Relaxed structures from a DFT study of Cu substituting for Al at the coincidence interface of Al3Sc(111) with O-terminated α-quartz SiO2(0001)

They can include metastable forms and reference structures, such as a clean host or a free molecule. Learned potentials proposed many of the starting structures, and made any amorphous part.

A slab (Al59CuO48Sc20Si20, net moment 1.6 μB), relaxed in r2SCAN with the first 24 atoms held:
148
Lattice="8.6688 5.0049 0 -8.6688 5.0049 0 0 0 38.53" pbc="T T F"
Si -1.861 3.516 15.063
Si -6.321 6.066 15.087
Si 2.376 6.011 15.206
Si -1.43 8.113 15.268
O 2.099 2.583 15.479
O -2.145 4.993 15.578
O 1.904 7.372 15.944
O 7.324 4.431 16.205
O -1.459 2.54 16.318
O -6.461 5.19 16.513
O -0.917 7.055 16.489
O 2.559 5.065 16.567
Al 2.22 3.282 17.142
Al -2.137 5.674 17.226
Al 2.312 8.431 17.369
Sc 6.624 5.895 17.591
Al -0.446 3.307 17.721
Sc 0.767 5.935 17.681
Al -0.732 8.459 17.805
Al 0.95 0.931 17.948
Al -3.807 3.241 17.94
Al 5.022 3.236 17.925
Al 3.835 5.717 17.895
Sc -4.898 5.806 17.953
O -3.623 6.889 6.499
O 5.613 6.521 6.592
O 0.32 4.588 6.687
O 1.129 9.074 6.747
O 3.015 3.185 7.556
O 6.41 5.556 7.61
O 1.833 8.016 7.744
Si -4.37 7.158 7.884
O 1.748 2.62 8.005
Si 0.679 3.916 8.087
Si 5.178 6.473 8.149
Si 0.674 9.012 8.296
O 3.817 5.803 8.624
O -4.994 5.879 8.666
O -0.74 8.431 8.749
O -0.551 3.215 8.883
O -3.351 7.869 8.942
O 1.304 5.028 9.097
O -3.139 2.672 9.157
O -7.523 5.138 9.35
Si 2.667 5.577 9.722
Si -2.022 8.302 9.71
Si -6.056 5.649 9.84
Si -1.786 3.174 9.891
O 2.303 6.988 10.438
O -2.107 4.619 10.54
O 6.356 4.72 10.456
O 2.458 1.957 10.777
O -5.456 4.48 10.8
O 3.226 4.531 10.847
O -1.65 7.219 10.863
O -1.449 2.135 11.103
Si 2.853 8.083 11.474
Si 6.972 5.641 11.628
Si -1.724 5.784 11.573
Si 2.835 3.216 11.694
O 8.357 4.976 12.12
O 4.176 7.495 12.188
O -0.291 5.448 12.253
O 1.541 3.552 12.6
O 1.725 8.306 12.62
O 4.067 2.842 12.694
O -2.841 5.86 12.76
O 5.951 5.702 12.912
Si 0.579 9.247 13.227
Si 0.431 4.46 13.298
Si 4.848 6.76 13.435
Si -3.778 6.827 13.635
O -0.648 3.489 14
O -7.425 5.407 14.133
O -0.359 8.246 14.097
O 3.714 5.997 14.337
O -3.177 2.853 14.414
O 1.112 5.4 14.446
O -4.817 5.903 14.5
O -2.872 7.712 14.688
Sc -2.069 4.224 19.994
Al 2.33 6.654 20.023
Sc 0.825 9.114 20.046
Al -0.65 1.693 20.105
Al 0.844 4.216 20.103
Al 6.563 4.191 20.078
Al -0.624 6.666 20.104
Al 2.265 1.636 20.179
Sc 3.682 4.128 20.25
Al -4.955 4.169 20.238
Al -3.532 6.698 20.222
Al 5.188 6.651 20.173
Al -2.069 2.51 22.465
Sc 0.82 2.509 22.485
Al 3.711 2.479 22.537
Al -6.421 4.987 22.504
Al -3.508 4.983 22.503
Al -0.634 5.007 22.461
Al 2.237 5.011 22.501
Al 5.155 5.01 22.529
Al 8.045 5.011 22.474
Sc -2.063 7.523 22.485
Al 0.813 7.502 22.477
Sc 3.694 7.482 22.511
Al 0.81 0.832 24.844
Al -3.522 3.339 24.852
Al -0.628 3.341 24.853
Al 2.247 3.336 24.869
Al 5.157 3.331 24.857
Sc -4.971 5.833 24.868
Al -2.07 5.846 24.852
Sc 0.817 5.844 24.862
Al 3.7 5.844 24.875
Sc 6.593 5.843 24.85
Al -0.622 8.344 24.85
Al 2.255 8.334 24.872
Al -0.64 1.679 27.207
Al 2.249 1.671 27.218
Al -4.972 4.182 27.226
Sc -2.08 4.179 27.181
Sc 3.702 4.164 27.191
Al 6.59 4.172 27.215
Al -3.518 6.679 27.213
Al -0.639 6.67 27.238
Al 5.137 6.677 27.221
Sc 0.808 9.168 27.226
Al 0.821 4.205 27.295
Al 2.239 6.638 27.314
Sc 0.791 2.439 29.565
Al 3.674 2.549 29.558
Al -2.055 2.568 29.554
Al -6.45 4.956 29.612
Al -3.449 5.027 29.58
Cu 2.16 4.975 29.606
Al 4.993 5.035 29.598
Al 8.016 5.008 29.575
Sc -2.115 7.546 29.585
Sc 3.743 7.582 29.592
Al -0.554 5.011 29.658
Al 0.823 7.371 29.751
Al 2.32 3.348 31.817
Sc -4.911 5.838 31.847
Al 3.389 5.784 31.756
Sc 6.498 5.961 31.836
Al 2.143 8.349 31.928
Al -0.629 8.529 31.906
Al 0.843 0.76 32.005
Al 5.026 3.499 32.001

A slab (Al59CuO48Sc20Si20, net moment 1.6 μB), relaxed in r2SCAN with the first 24 atoms held:
148
Lattice="8.6688 5.0049 0 -8.6688 5.0049 0 0 0 38.53" pbc="T T F"
Si -1.861 3.516 15.063
Si -6.321 6.066 15.087
Si 2.376 6.011 15.206
Si -1.43 8.113 15.268
O 2.099 2.583 15.479
O -2.145 4.993 15.578
O 1.904 7.372 15.944
O 7.324 4.431 16.205
O -1.459 2.54 16.318
O -6.461 5.19 16.513
O -0.917 7.055 16.489
O 2.559 5.065 16.567
Al 2.22 3.282 17.142
Al -2.137 5.674 17.226
Al 2.312 8.431 17.369
Sc 6.624 5.895 17.591
Al -0.446 3.307 17.721
Sc 0.767 5.935 17.681
Al -0.732 8.459 17.805
Al 0.95 0.931 17.948
Al -3.807 3.241 17.94
Al 5.022 3.236 17.925
Al 3.835 5.717 17.895
Sc -4.898 5.806 17.953
O -3.623 6.889 6.498
O 5.618 6.517 6.593
O 0.32 4.587 6.687
O 1.128 9.078 6.746
O 3.018 3.187 7.559
O 6.414 5.555 7.613
O 1.835 8.019 7.741
Si -4.368 7.158 7.884
O 1.751 2.621 8.004
Si 0.681 3.916 8.088
Si 5.181 6.472 8.149
Si 0.675 9.013 8.296
O 3.821 5.802 8.625
O -4.993 5.879 8.666
O -0.737 8.43 8.751
O -0.548 3.216 8.886
O -3.348 7.868 8.942
O 1.307 5.029 9.095
O -3.137 2.674 9.155
O -7.521 5.139 9.351
Si 2.669 5.578 9.722
Si -2.02 8.302 9.711
Si -6.055 5.651 9.84
Si -1.785 3.175 9.891
O 2.305 6.991 10.435
O -2.106 4.621 10.539
O 6.357 4.721 10.455
O 2.458 1.961 10.775
O -5.456 4.483 10.803
O 3.227 4.534 10.85
O -1.649 7.221 10.866
O -1.45 2.136 11.104
Si 2.853 8.084 11.473
Si 6.971 5.642 11.628
Si -1.723 5.785 11.574
Si 2.836 3.217 11.695
O 8.356 4.977 12.121
O 4.175 7.497 12.188
O -0.29 5.448 12.253
O 1.542 3.552 12.601
O 1.723 8.306 12.618
O 4.068 2.842 12.693
O -2.84 5.859 12.761
O 5.95 5.702 12.911
Si 0.579 9.247 13.227
Si 0.432 4.46 13.299
Si 4.847 6.761 13.435
Si -3.778 6.827 13.635
O -0.648 3.489 14
O -7.424 5.407 14.133
O -0.359 8.246 14.097
O 3.714 5.997 14.337
O -3.177 2.853 14.414
O 1.112 5.4 14.446
O -4.817 5.903 14.5
O -2.872 7.712 14.687
Sc -2.069 4.224 19.993
Al 2.331 6.655 20.022
Sc 0.825 9.114 20.046
Al -0.65 1.693 20.105
Al 0.844 4.217 20.103
Al 6.564 4.192 20.08
Al -0.623 6.666 20.104
Al 2.265 1.636 20.18
Al -4.955 4.17 20.239
Al -3.533 6.697 20.223
Al 5.188 6.651 20.174
Sc 3.683 4.127 20.251
Al -2.068 2.506 22.466
Sc 0.821 2.509 22.484
Al 3.711 2.481 22.54
Al -6.42 4.989 22.504
Al -3.509 4.984 22.505
Al -0.631 5.008 22.457
Al 2.241 5.01 22.502
Al 5.154 5.01 22.533
Al 8.045 5.012 22.475
Sc -2.065 7.523 22.488
Al 0.813 7.503 22.473
Sc 3.695 7.484 22.512
Al 0.81 0.839 24.848
Al -0.625 3.338 24.847
Al -0.625 8.349 24.847
Al -3.526 3.337 24.858
Al 2.25 3.34 24.868
Al 5.151 3.333 24.869
Sc -4.972 5.833 24.867
Sc 0.813 5.849 24.853
Al 3.701 5.84 24.877
Sc 6.593 5.843 24.86
Al -2.075 5.851 24.854
Al 2.255 8.342 24.869
Al -0.642 1.683 27.225
Al 2.247 1.675 27.223
Sc -2.071 4.173 27.16
Al 0.8 4.183 27.248
Sc 3.691 4.173 27.23
Al 6.589 4.17 27.22
Al -3.516 6.662 27.229
Al -0.637 6.669 27.243
Al 5.147 6.68 27.241
Sc 0.808 9.179 27.216
Al -4.952 4.179 27.251
Al 2.248 6.672 27.255
Cu -3.588 5.08 29.336
Al 3.733 2.448 29.557
Sc 0.802 2.466 29.589
Al -2.102 2.659 29.607
Al -6.367 4.953 29.587
Al -0.686 5.028 29.643
Al 5.087 5.011 29.618
Al 8.048 5.022 29.574
Sc 3.711 7.496 29.605
Sc -2.103 7.555 29.586
Al 2.17 4.985 29.737
Al 0.775 7.45 29.722
Sc -4.682 5.672 31.759
Al 2.471 3.189 31.914
Al 3.637 5.728 31.935
Sc 6.613 5.964 31.85
Al 2.186 8.301 31.917
Al -0.569 8.528 31.913
Al 0.99 0.733 32.002
Al 5.133 3.436 32.013

A slab (Al59CuO48Sc20Si20, net moment 1.6 μB), relaxed in r2SCAN with the first 24 atoms held:
148
Lattice="8.6688 5.0049 0 -8.6688 5.0049 0 0 0 38.53" pbc="T T F"
Si -1.861 3.516 15.063
Si -6.321 6.066 15.087
Si 2.376 6.011 15.206
Si -1.43 8.113 15.268
O 2.099 2.583 15.479
O -2.145 4.993 15.578
O 1.904 7.372 15.944
O 7.324 4.431 16.205
O -1.459 2.54 16.318
O -6.461 5.19 16.513
O -0.917 7.055 16.489
O 2.559 5.065 16.567
Al 2.22 3.282 17.142
Al -2.137 5.674 17.226
Al 2.312 8.431 17.369
Sc 6.624 5.895 17.591
Al -0.446 3.307 17.721
Sc 0.767 5.935 17.681
Al -0.732 8.459 17.805
Al 0.95 0.931 17.948
Al -3.807 3.241 17.94
Al 5.022 3.236 17.925
Al 3.835 5.717 17.895
Sc -4.898 5.806 17.953
O -3.623 6.89 6.499
O 5.61 6.526 6.59
O 0.319 4.588 6.687
O 1.133 9.07 6.749
O 3.015 3.186 7.558
O 6.407 5.558 7.605
O 1.835 8.013 7.748
Si -4.37 7.159 7.885
O 1.748 2.62 8.004
Si 0.679 3.915 8.087
Si 5.177 6.474 8.148
Si 0.675 9.01 8.298
O 3.817 5.803 8.624
O -4.995 5.879 8.666
O -0.741 8.432 8.748
O -0.552 3.215 8.883
O -3.351 7.869 8.943
O 1.304 5.028 9.096
O -3.14 2.673 9.157
O -7.523 5.138 9.351
Si 2.666 5.577 9.722
Si -2.022 8.302 9.71
Si -6.056 5.649 9.84
Si -1.786 3.174 9.89
O 2.303 6.988 10.438
O -2.107 4.619 10.539
O 6.356 4.72 10.456
O 2.458 1.957 10.778
O -5.456 4.479 10.8
O 3.226 4.53 10.846
O -1.648 7.219 10.862
O -1.449 2.135 11.102
Si 2.853 8.082 11.474
Si 6.972 5.641 11.628
Si -1.724 5.784 11.573
Si 2.835 3.216 11.694
O 8.357 4.976 12.12
O 4.176 7.495 12.188
O -0.291 5.448 12.253
O 1.541 3.552 12.6
O 1.725 8.307 12.62
O 4.067 2.843 12.694
O -2.841 5.861 12.759
O 5.951 5.702 12.912
Si 0.579 9.247 13.227
Si 0.431 4.46 13.298
Si 4.848 6.76 13.435
Si -3.779 6.827 13.635
O -0.648 3.489 14
O -7.425 5.407 14.133
O -0.359 8.246 14.097
O 3.714 5.997 14.337
O -3.177 2.854 14.414
O 1.112 5.4 14.446
O -4.818 5.903 14.5
O -2.872 7.712 14.688
Sc -2.07 4.221 19.994
Al 2.33 6.653 20.022
Sc 0.826 9.113 20.045
Al -0.65 1.691 20.106
Al 0.844 4.216 20.103
Al 6.564 4.19 20.079
Al -0.626 6.665 20.102
Al 2.266 1.636 20.179
Al -4.954 4.17 20.239
Al 5.189 6.649 20.172
Al -3.531 6.696 20.224
Sc 3.682 4.127 20.251
Al -2.067 2.504 22.463
Sc 0.823 2.506 22.486
Al 3.712 2.478 22.54
Al -6.418 4.988 22.504
Al -3.506 4.982 22.505
Al -0.635 5.005 22.459
Al 2.239 5.008 22.501
Al 5.156 5.009 22.53
Al 8.048 5.01 22.476
Sc -2.064 7.522 22.489
Al 0.813 7.5 22.471
Sc 3.695 7.481 22.507
Al -3.52 3.336 24.847
Al -0.63 3.336 24.843
Al -0.621 8.346 24.849
Al 0.818 0.84 24.854
Al 2.253 3.335 24.872
Al 5.154 3.332 24.871
Sc -4.967 5.834 24.874
Sc 0.811 5.842 24.851
Al 3.701 5.84 24.868
Sc 6.597 5.837 24.855
Al -2.076 5.85 24.859
Al 2.252 8.339 24.858
Al -0.629 1.673 27.212
Al -4.965 4.161 27.21
Sc -2.076 4.17 27.17
Al 0.809 4.174 27.244
Sc 3.692 4.179 27.209
Al 6.591 4.165 27.222
Al -0.636 6.669 27.242
Al 2.248 6.67 27.243
Al 5.144 6.67 27.218
Sc 0.817 9.181 27.22
Al 2.292 1.679 27.277
Al -3.552 6.684 27.264
Cu 3.721 2.422 29.531
Al -3.483 5.032 29.524
Sc 0.781 2.462 29.577
Al -2.065 2.572 29.563
Al -6.369 5.007 29.605
Al 5.059 4.974 29.607
Al 8.054 5.006 29.578
Sc -2.099 7.538 29.596
Sc 3.728 7.519 29.58
Al -0.621 5.017 29.663
Al 2.205 4.968 29.694
Al 0.789 7.454 29.714
Al 2.51 3.205 31.773
Sc 6.603 5.948 31.841
Sc -4.777 5.734 31.867
Al 3.637 5.773 31.898
Al 2.172 8.303 31.917
Al -0.571 8.512 31.919
Al 0.959 0.737 31.998
Al 5.128 3.446 31.993
